Relaxed structures: P212121 BaGeO3(001) on P63/mmc BN(0001)

3 cells of BaGeO3(001) on 15 of BN(0001), with [110] along [1-210]; the film is strained by +2.7% and +0.8% in the plane and −1.0% along its normal. The learned potential PET-MAD placed the film on the substrate, for up to three pairs of terminations. DFT then relaxed up to 6 Å on each side of the interface, with the rest of the substrate held and the rest of the film rigid, and the same atoms of each slab alone.

The interface (90 B, 18 Ba, 18 Ge, 90 N and 54 O atoms), relaxed in r2SCAN+rVV10:
270
Lattice="-3.7534 -6.5011 0 8.758 -6.5011 0 0 0 50.4" pbc="T T F"
B 5.021 -11.557 7.192
N 2.519 -10.113 7.192
N 5.021 -10.113 7.192
B 1.268 -9.39 7.192
B 3.77 -9.39 7.192
B 6.272 -9.39 7.192
N -1.235 -7.946 7.192
N 1.268 -7.946 7.192
N 3.77 -7.946 7.192
N 6.272 -7.946 7.192
B -2.486 -7.223 7.192
B 0.017 -7.223 7.192
B 2.519 -7.223 7.192
B 5.021 -7.223 7.192
B 7.524 -7.223 7.192
N -2.486 -5.779 7.192
N 0.017 -5.778 7.192
N 2.519 -5.779 7.192
N 5.021 -5.779 7.192
N 7.523 -5.779 7.192
B -1.234 -5.056 7.192
B 1.268 -5.056 7.192
B 3.77 -5.056 7.192
B 6.272 -5.056 7.192
N -1.235 -3.611 7.192
N 1.268 -3.611 7.192
N 3.77 -3.611 7.192
B 0.017 -2.889 7.192
B 2.519 -2.889 7.192
N 0.016 -1.444 7.192
N 4.995 -11.567 10.515
B 2.493 -10.122 10.515
B 4.995 -10.122 10.515
N 1.241 -9.4 10.515
N 3.744 -9.4 10.515
N 6.246 -9.4 10.515
B -1.261 -7.955 10.515
B 1.242 -7.955 10.515
B 3.744 -7.955 10.515
B 6.246 -7.955 10.515
N -2.512 -7.233 10.515
N -0.01 -7.233 10.515
N 2.492 -7.233 10.515
N 4.995 -7.233 10.515
N 7.497 -7.233 10.515
B -2.512 -5.788 10.515
B -0.01 -5.788 10.515
B 2.493 -5.788 10.515
B 4.995 -5.788 10.515
B 7.497 -5.788 10.515
N -1.261 -5.066 10.515
N 1.241 -5.066 10.515
N 3.744 -5.066 10.515
N 6.246 -5.066 10.515
B -1.261 -3.621 10.515
B 1.242 -3.621 10.515
B 3.744 -3.621 10.515
N -0.01 -2.898 10.515
N 2.492 -2.898 10.515
B -0.01 -1.454 10.515
B 5.005 -11.558 13.884
N 2.502 -10.113 13.884
N 5.005 -10.113 13.884
B 1.251 -9.39 13.884
B 3.753 -9.39 13.884
B 6.256 -9.39 13.884
N -1.251 -7.946 13.884
N 1.251 -7.946 13.884
N 3.753 -7.946 13.884
N 6.256 -7.946 13.884
B -2.502 -7.223 13.884
B 0 -7.223 13.884
B 2.502 -7.223 13.884
B 5.005 -7.223 13.884
B 7.507 -7.223 13.884
N -2.502 -5.779 13.884
N 0 -5.779 13.884
N 2.502 -5.779 13.884
N 5.005 -5.779 13.884
N 7.507 -5.779 13.884
B -1.251 -5.056 13.884
B 1.251 -5.056 13.884
B 3.753 -5.056 13.884
B 6.256 -5.056 13.884
N -1.251 -3.612 13.884
N 1.251 -3.612 13.884
N 3.753 -3.612 13.884
B 0 -2.889 13.884
B 2.502 -2.889 13.884
N 0 -1.445 13.884
N 5.005 -11.558 17.119
B 2.502 -10.113 17.119
B 5.005 -10.113 17.119
N 1.251 -9.39 17.119
N 3.753 -9.39 17.119
N 6.256 -9.39 17.119
B -1.251 -7.946 17.119
B 1.251 -7.946 17.119
B 3.753 -7.946 17.119
B 6.256 -7.946 17.119
N -2.502 -7.223 17.119
N 0 -7.223 17.119
N 2.502 -7.223 17.119
N 5.005 -7.223 17.119
N 7.507 -7.223 17.119
B -2.502 -5.779 17.119
B 0 -5.779 17.119
B 2.502 -5.779 17.119
B 5.005 -5.779 17.119
B 7.507 -5.779 17.119
N -1.251 -5.056 17.119
N 1.251 -5.056 17.119
N 3.753 -5.056 17.119
N 6.256 -5.056 17.119
B -1.251 -3.612 17.119
B 1.251 -3.612 17.119
B 3.753 -3.612 17.119
N 0 -2.889 17.119
N 2.502 -2.889 17.119
B 0 -1.445 17.119
B 5.011 -11.552 20.434
N 5.009 -10.107 20.445
B 6.259 -9.385 20.439
N -1.243 -7.94 20.416
B -2.495 -7.219 20.412
B 0.008 -7.217 20.428
B 7.512 -7.218 20.435
N -2.496 -5.774 20.413
N 0.005 -5.772 20.423
N 7.513 -5.774 20.44
B -1.247 -5.05 20.418
B 1.258 -5.052 20.433
N -1.246 -3.605 20.424
N 1.257 -3.607 20.42
N 3.76 -3.605 20.445
B 0.006 -2.884 20.417
B 2.508 -2.885 20.429
N 0.006 -1.439 20.419
N 2.509 -10.108 20.465
B 1.259 -9.386 20.456
B 3.759 -9.383 20.463
N 1.256 -7.941 20.451
N 3.759 -7.939 20.465
N 6.263 -7.941 20.45
B 2.509 -7.218 20.461
B 5.01 -7.22 20.466
N 2.509 -5.773 20.454
N 5.011 -5.774 20.466
B 3.761 -5.051 20.458
B 6.262 -5.052 20.458
N 5.003 -11.541 23.633
B -1.249 -7.943 23.639
N -2.501 -7.214 23.609
B -2.509 -5.763 23.638
N 2.514 -2.883 23.629
B 0.002 -1.432 23.623
N 0.002 -7.213 23.709
N 7.509 -7.219 23.705
B -0.003 -5.766 23.653
B 7.517 -5.77 23.693
N 1.252 -5.052 23.701
N -1.253 -5.045 23.653
B -1.257 -3.603 23.721
B 1.267 -3.604 23.689
B 3.761 -3.608 23.735
N 0.005 -2.881 23.703
B 2.523 -10.093 23.797
B 4.993 -10.106 23.846
N 1.26 -9.384 23.781
B 1.268 -7.934 23.798
B 2.508 -5.783 23.813
N 3.76 -5.051 23.835
N 6.263 -5.05 23.768
N 6.261 -9.384 23.877
B 6.244 -7.928 23.865
B 5.01 -5.791 23.863
N 3.756 -9.405 24.029
N 2.484 -7.204 23.989
N 5.026 -7.207 24.042
B 3.751 -7.932 24.47
O 3.601 -7.899 26.033
O 5.035 -12.393 26.522
O 1.744 -3.612 26.505
Ba 2.801 -10.927 26.793
Ba 1.114 -6.365 26.755
Ba -0.413 -2.105 26.756
O 0.83 -9.021 27.277
O -0.935 -4.697 27.265
Ge 4.738 -7.86 27.359
O 6.206 -6.975 27.367
Ge -2.367 -5.631 27.516
Ge 3.119 -3.421 27.493
O 5.174 -9.572 27.692
O -1.674 -7.289 27.841
O 3.735 -5.122 27.756
O 3.845 -7.571 28.884
O -2.912 -5.248 29.213
O 2.596 -3.099 29.212
Ge 3.341 -5.886 29.332
Ge 4.978 -10.186 29.386
O 1.63 -6.122 29.484
Ge 1.762 -1.518 29.452
O 3.302 -10.592 29.552
O 0.067 -1.875 29.566
Ba 1.37 -8.858 30.159
Ba 6.748 -6.756 30.204
Ba -0.354 -4.549 30.195
O 5.856 -9.327 30.597
O 4.321 -5.315 30.626
O -1.094 -7.249 30.709
O 2.419 -8.3 32.506
O 7.841 -6.133 32.506
O 0.751 -3.966 32.506
Ba 4.815 -9.671 32.994
Ba -2.274 -7.503 32.994
Ba 3.147 -5.337 32.994
O 5.199 -7.071 33.606
O -1.891 -4.904 33.606
O 3.531 -2.737 33.606
Ge 1.258 -8.361 33.777
Ge 6.679 -6.194 33.777
Ge -0.41 -4.027 33.777
O 2.389 -10.996 34.086
O 0.721 -6.662 34.086
O -0.948 -2.328 34.086
O 1.942 -8.685 35.413
O 7.364 -6.518 35.413
O 0.274 -4.351 35.413
Ge 2.702 -10.301 35.72
Ge 1.034 -5.967 35.72
Ge -0.634 -1.633 35.72
O 4.394 -9.987 35.879
O 2.726 -5.653 35.879
O 1.057 -1.319 35.879
Ba 4.731 -7.26 36.509
Ba -2.359 -5.093 36.509
Ba 3.063 -2.926 36.509
O 7.198 -8.821 36.999
O 0.108 -6.654 36.999
O 5.53 -4.487 36.999
O 5.341 -12.159 38.831
O 3.673 -7.825 38.831
O 2.005 -3.491 38.831
Ba 2.952 -10.789 39.341
Ba 1.284 -6.455 39.341
Ba -0.385 -2.121 39.341
O 0.881 -9.046 40.03
O 6.303 -6.879 40.03
O -0.787 -4.712 40.03
Ge 4.814 -7.778 40.121
Ge -2.276 -5.611 40.121
Ge 3.146 -3.444 40.121
O 5.292 -9.495 40.371
O -1.798 -7.328 40.371
O 3.624 -5.161 40.371
O 4.116 -7.458 41.745
O -2.973 -5.291 41.745
O 2.448 -3.124 41.745
Ge 5.106 -10.127 42.074
Ge 3.438 -5.793 42.074
Ge 1.77 -1.459 42.074
O 3.429 -10.477 42.289
O 1.76 -6.143 42.289
O 0.092 -1.809 42.289
Ba 1.348 -8.893 42.76
Ba 6.769 -6.726 42.76
Ba -0.32 -4.559 42.76
O 6.212 -9.359 43.124
O -0.878 -7.192 43.124
O 4.544 -5.025 43.124

The strained slab of P212121 BaGeO3(001) alone (18 Ba, 18 Ge and 54 O atoms), relaxed in r2SCAN+rVV10:
90
Lattice="-3.7534 -6.5011 0 8.758 -6.5011 0 0 0 30.24" pbc="T T F"
O 5.122 -12.322 6.735
O 3.452 -7.99 6.738
O 1.784 -3.657 6.736
Ba 2.93 -10.788 7.136
Ba 1.261 -6.455 7.136
Ba -0.407 -2.121 7.136
O 0.813 -9.07 7.593
O 6.236 -6.903 7.591
O -0.854 -4.736 7.596
Ge 4.772 -7.797 7.805
Ge -2.32 -5.63 7.805
Ge 3.102 -3.463 7.804
O 5.387 -9.485 8.136
O -1.706 -7.319 8.134
O 3.718 -5.151 8.135
O 4.206 -7.456 9.503
O -2.888 -5.29 9.503
O 2.535 -3.123 9.502
Ge 5.08 -10.192 9.759
Ge 3.413 -5.859 9.759
Ge 1.744 -1.525 9.759
O 3.381 -10.548 9.855
O 1.713 -6.217 9.855
O 0.044 -1.882 9.855
Ba 1.35 -8.928 10.541
Ba 6.774 -6.76 10.54
Ba -0.318 -4.594 10.54
O 5.975 -9.45 11.032
O -1.116 -7.283 11.031
O 4.306 -5.114 11.032
O 2.41 -8.331 12.872
O 7.832 -6.163 12.872
O 0.742 -3.996 12.872
Ba 4.806 -9.701 13.361
Ba -2.284 -7.534 13.361
Ba 3.138 -5.367 13.361
O 5.19 -7.101 13.973
O -1.9 -4.934 13.973
O 3.522 -2.767 13.973
Ge 1.249 -8.392 14.143
Ge 6.67 -6.225 14.143
Ge -0.419 -4.058 14.143
O 2.38 -11.026 14.453
O 0.712 -6.692 14.453
O -0.957 -2.358 14.453
O 1.933 -8.716 15.78
O 7.354 -6.549 15.78
O 0.265 -4.382 15.78
Ge 2.693 -10.332 16.087
Ge 1.025 -5.997 16.087
Ge -0.643 -1.663 16.087
O 4.385 -10.017 16.246
O 2.716 -5.683 16.246
O 1.048 -1.349 16.246
Ba 4.722 -7.29 16.876
Ba -2.368 -5.123 16.876
Ba 3.054 -2.956 16.876
O 7.189 -8.852 17.366
O 0.099 -6.685 17.366
O 5.521 -4.518 17.366
O 5.332 -12.19 19.197
O 3.664 -7.855 19.197
O 1.996 -3.521 19.197
Ba 2.943 -10.819 19.708
Ba 1.275 -6.485 19.708
Ba -0.394 -2.151 19.708
O 0.872 -9.077 20.397
O 6.294 -6.91 20.397
O -0.796 -4.743 20.397
Ge 4.805 -7.808 20.488
Ge -2.285 -5.641 20.488
Ge 3.137 -3.474 20.488
O 5.283 -9.525 20.737
O -1.807 -7.358 20.737
O 3.615 -5.191 20.737
O 4.107 -7.489 22.112
O -2.982 -5.322 22.112
O 2.439 -3.155 22.112
Ge 5.097 -10.158 22.441
Ge 3.429 -5.824 22.441
Ge 1.761 -1.49 22.441
O 3.42 -10.508 22.656
O 1.751 -6.174 22.656
O 0.083 -1.84 22.656
Ba 1.339 -8.924 23.127
Ba 6.76 -6.757 23.127
Ba -0.329 -4.589 23.127
O 6.203 -9.39 23.491
O -0.887 -7.223 23.491
O 4.535 -5.056 23.491
